Relaxed point defects in La2CrN3 (Immm)

Each is one defect in a periodic cell, named by the atoms that it adds and removes. Nearby atoms may have rearranged, and its site needn't be the most stable one. Unless it was free, the lattice is the bulk crystal's, which may come from another functional.

One N vacancy (Cr12La24N35, net moment 4.1 μB), relaxed in r2SCAN+rVV10:
71
Lattice="5.4638 -5.704 -6.5595 5.4638 5.704 -6.5595 3.6486 22.8162 13.1242" pbc="T T T"
N 9.101 1.912 -8.648
La 7.266 0 -8.498
La 7.281 3.793 -8.517
N 5.464 -3.802 -6.56
Cr 5.464 -1.899 -6.56
N 5.464 0 -6.56
Cr 5.464 1.899 -6.56
N 5.464 3.802 -6.56
Cr 9.072 5.704 -6.565
N 9.055 3.82 -6.539
N 9.055 7.588 -6.539
La 7.264 3.819 -4.648
La 7.264 7.589 -4.648
La 10.813 11.408 -4.596
N 5.478 -1.925 -4.43
N 5.478 1.925 -4.43
N 5.492 5.704 -4.415
N 9.123 5.704 -4.398
N 9.091 9.466 -4.415
N 3.691 0 -2.083
N 3.638 3.792 -2.089
N 7.285 11.408 -2.097
N 10.949 15.17 -2.14
La 1.817 1.911 -1.958
La 5.401 1.86 -1.965
La 5.34 5.704 -1.974
La 5.401 9.548 -1.965
La 9.158 9.542 -1.964
La 9.158 13.274 -1.964
La 12.784 17.112 -1.974
N 7.294 4.085 -1.68
N 7.294 7.323 -1.68
Cr 0 0 0
Cr 3.576 3.791 0.01
N 3.605 5.704 0.026
Cr 3.576 7.617 0.01
Cr 7.288 7.839 0.003
N 7.288 9.527 0.003
Cr 7.288 11.408 0.003
N 7.288 13.29 0.003
Cr 7.288 14.977 0.003
Cr 11 15.199 -0.005
N 10.971 17.112 -0.021
Cr 11 19.025 -0.005
N 7.282 15.493 1.685
N 7.282 18.731 1.685
La 1.792 5.704 1.979
La 5.418 9.542 1.969
La 5.418 13.274 1.969
La 9.175 13.268 1.97
La 9.236 17.112 1.979
La 12.759 20.905 1.963
La 9.175 20.956 1.97
N 3.627 7.646 2.145
N 7.291 11.408 2.102
N 10.939 19.024 2.094
N 10.886 22.816 2.088
N 5.486 13.35 4.42
N 5.453 17.112 4.404
N 9.084 17.112 4.42
N 9.098 20.891 4.435
N 9.098 24.741 4.435
La 3.764 11.408 4.601
La 7.312 15.227 4.654
La 7.312 18.997 4.654
N 5.521 15.228 6.544
N 5.521 18.997 6.544
Cr 5.504 17.112 6.57
La 7.295 19.023 8.522
La 7.31 22.816 8.503
N 5.475 20.905 8.653
